Relaxed surfaces of V2NbSi (P42/mmc)

Miller indices refer to the conventional cell with roughly a = 4.8 Å, c = 5.0 Å. A slab's termination, or an adsorbate's site, needn't be the most stable one. Unless it was free, the lattice is the bulk crystal's, which may come from another functional.

A (001) slab (6 Nb, 6 Si and 12 V atoms), relaxed in r2SCAN with the first 8 atoms held:
24
Lattice="4.8416 0 0 0 4.8416 0 0 0 28.0868" pbc="T T F"
Nb 0 0 12.229
V 2.421 1.268 13.439
Si 0 2.421 13.439
V 2.421 3.574 13.439
Nb 0 0 14.648
Si 2.421 0 15.858
V 1.268 2.421 15.858
V 3.574 2.421 15.858
Nb 0 0 7.334
Si 0 2.421 8.624
V 2.421 1.194 8.734
V 2.421 3.648 8.734
Nb 0 0 9.728
V 1.251 2.421 11.013
V 3.591 2.421 11.013
Si 2.421 0 11.077
Nb 0 0 17.087
V 2.421 1.212 18.216
Si 0 2.421 18.232
V 2.421 3.63 18.216
Nb 0 0 19.713
V 1.423 2.421 20.45
V 3.418 2.421 20.45
Si 2.421 0 20.617

A (001) slab (12 Nb, 12 Si and 24 V atoms), relaxed in r2SCAN with the first 18 atoms held:
48
Lattice="4.8416 0 0 0 9.6832 0 0 0 29.2965" pbc="T T F"
Nb 0 0 12.229
Nb 0 4.842 12.229
Si 2.421 0 13.439
V 1.268 2.421 13.439
V 3.574 2.421 13.439
Si 2.421 4.842 13.439
V 1.268 7.262 13.439
V 3.574 7.262 13.439
Nb 0 0 14.648
Nb 0 4.842 14.648
V 2.421 1.268 15.858
Si 0 2.421 15.858
V 2.421 3.574 15.858
V 2.421 6.11 15.858
Si 0 7.262 15.858
V 2.421 8.415 15.858
Nb 0 0 17.068
Nb 0 4.842 17.068
Nb 0 0 7.357
Si 2.421 0 8.645
Si 2.421 4.842 8.66
V 1.19 2.386 8.778
V 3.651 2.386 8.778
V 1.19 7.297 8.778
V 3.651 7.297 8.778
Nb 0 4.842 9.532
Nb 0 0 9.775
V 2.421 1.265 11.031
V 2.421 3.618 11.033
V 2.421 6.065 11.033
V 2.421 8.419 11.031
Si 0 2.447 11.085
Si 0 7.237 11.085
Si 2.421 0 18.233
Si 2.421 4.842 18.189
V 1.246 2.398 18.262
V 3.596 2.398 18.262
V 1.246 7.286 18.262
V 3.596 7.286 18.262
Nb 0 4.842 19.513
Nb 0 0 19.731
V 2.421 1.304 20.477
V 2.421 3.672 20.532
V 2.421 6.011 20.532
V 2.421 8.379 20.477
Si 0 2.449 20.652
Si 0 7.234 20.652
Nb 0 4.842 21.928

A (112) slab (12 Nb, 12 Si and 24 V atoms), relaxed in r2SCAN:
48
Lattice="6.847 0 0 0 8.3843 0 0 0 25.6941" pbc="T T F"
V 4.005 2.367 7.733
V 6.265 6.559 7.733
Nb 6.654 3.217 7.772
Nb 3.617 7.41 7.772
Si 1.579 1.299 8.055
Si 1.844 5.491 8.055
V 5.91 0.721 8.585
V 4.36 4.914 8.585
V 2.609 3.459 9.42
V 0.814 7.651 9.42
Nb 3.431 0.629 9.787
Nb 6.839 4.821 9.787
Si 5.142 2.793 9.966
Si 5.129 6.985 9.966
V 0.786 2.091 10.42
V 2.638 6.283 10.42
V 6.013 0.691 11.347
V 4.257 4.883 11.347
Nb 3.388 2.071 11.866
Si 1.712 4.182 11.867
Nb 0.035 6.263 11.866
Si 1.712 8.374 11.867
V 6.025 3.477 12.367
V 4.245 7.669 12.367
V 0.822 2.102 13.327
V 2.602 6.294 13.327
Si 5.135 1.397 13.827
Nb 3.459 3.508 13.828
Si 5.135 5.59 13.827
Nb 6.812 7.7 13.828
V 2.59 0.696 14.347
V 0.834 4.888 14.347
V 6.061 3.488 15.274
V 4.209 7.681 15.274
Si 1.705 2.786 15.728
Si 1.718 6.978 15.728
Nb 0.008 0.758 15.907
Nb 3.416 4.95 15.907
V 4.238 2.12 16.274
V 6.033 6.313 16.274
V 2.487 0.665 17.109
V 0.937 4.858 17.109
Si 5.003 0.088 17.64
Si 5.268 4.28 17.64
Nb 0.193 2.362 17.922
Nb 3.23 6.554 17.922
V 2.842 3.212 17.961
V 0.582 7.404 17.961

A (102) slab (20 Nb, 20 Si and 40 V atoms), relaxed in r2SCAN:
80
Lattice="9.6832 0 0 0 10.8249 0 0 0 25.6012" pbc="T T F"
Si 2.421 10.683 7.693
Nb 4.921 0.257 8.327
Nb 9.604 0.257 8.327
V 7.262 4.115 8.271
V 2.421 4.31 8.263
Nb 4.846 5.866 8.325
Nb 9.679 5.866 8.325
Si 0.065 3.267 8.549
Si 4.777 3.267 8.549
V 5.999 8.614 8.715
V 8.526 8.614 8.715
V 1.147 8.693 8.667
V 3.694 8.693 8.667
V 2.421 2.137 9.044
V 7.262 2.38 9.105
Si 2.421 6.448 9.64
Si 7.262 6.366 9.612
V 7.262 10.779 10.099
V 2.421 10.781 10.192
Nb 0.024 1.563 10.555
Nb 4.817 1.563 10.555
Nb 0.001 6.988 10.583
Nb 4.841 6.988 10.583
V 1.253 4.303 10.668
V 3.588 4.303 10.668
V 6.031 4.314 10.677
V 8.494 4.314 10.677
Si 0.001 9.756 10.718
Si 4.841 9.756 10.718
V 7.262 8.658 11.126
V 2.421 8.647 11.164
Si 7.262 2.156 11.731
Si 2.421 2.137 11.751
V 2.421 6.469 12.315
V 7.262 6.456 12.293
V 6.07 -0.001 12.79
V 8.455 -0.001 12.79
Nb 0.001 2.735 12.772
Nb 4.841 2.735 12.772
Si 0 5.41 12.801
Si 4.842 5.41 12.801
Nb 4.843 8.085 12.83
Nb 9.682 8.085 12.83
V 1.228 10.821 12.811
V 3.613 10.821 12.811
V 2.421 4.364 13.308
V 7.262 4.351 13.286
Si 7.262 8.683 13.85
Si 2.421 8.664 13.87
V 7.262 2.172 14.437
V 2.421 2.162 14.475
Si -0.001 1.064 14.883
Si 4.843 1.064 14.883
V 1.189 6.506 14.924
V 3.652 6.506 14.924
V 6.095 6.517 14.933
V 8.43 6.517 14.933
Nb -0.001 3.831 15.018
Nb 4.842 3.831 15.018
Nb 4.866 9.257 15.046
Nb 9.659 9.257 15.046
V 7.262 0.039 15.409
V 2.421 0.041 15.502
Si 7.262 4.372 15.961
Si 2.421 4.454 15.989
V 2.421 8.44 16.496
V 7.262 8.683 16.557
V 5.989 2.127 16.935
V 8.536 2.127 16.935
V 1.157 2.206 16.886
V 3.684 2.206 16.886
Si 4.906 7.553 17.052
Si 9.618 7.553 17.052
Nb 0.004 4.954 17.276
Nb 4.837 4.954 17.276
V 7.262 6.51 17.338
V 2.421 6.705 17.33
Nb 0.079 10.563 17.275
Nb 4.762 10.563 17.275
Si 7.262 0.137 17.908
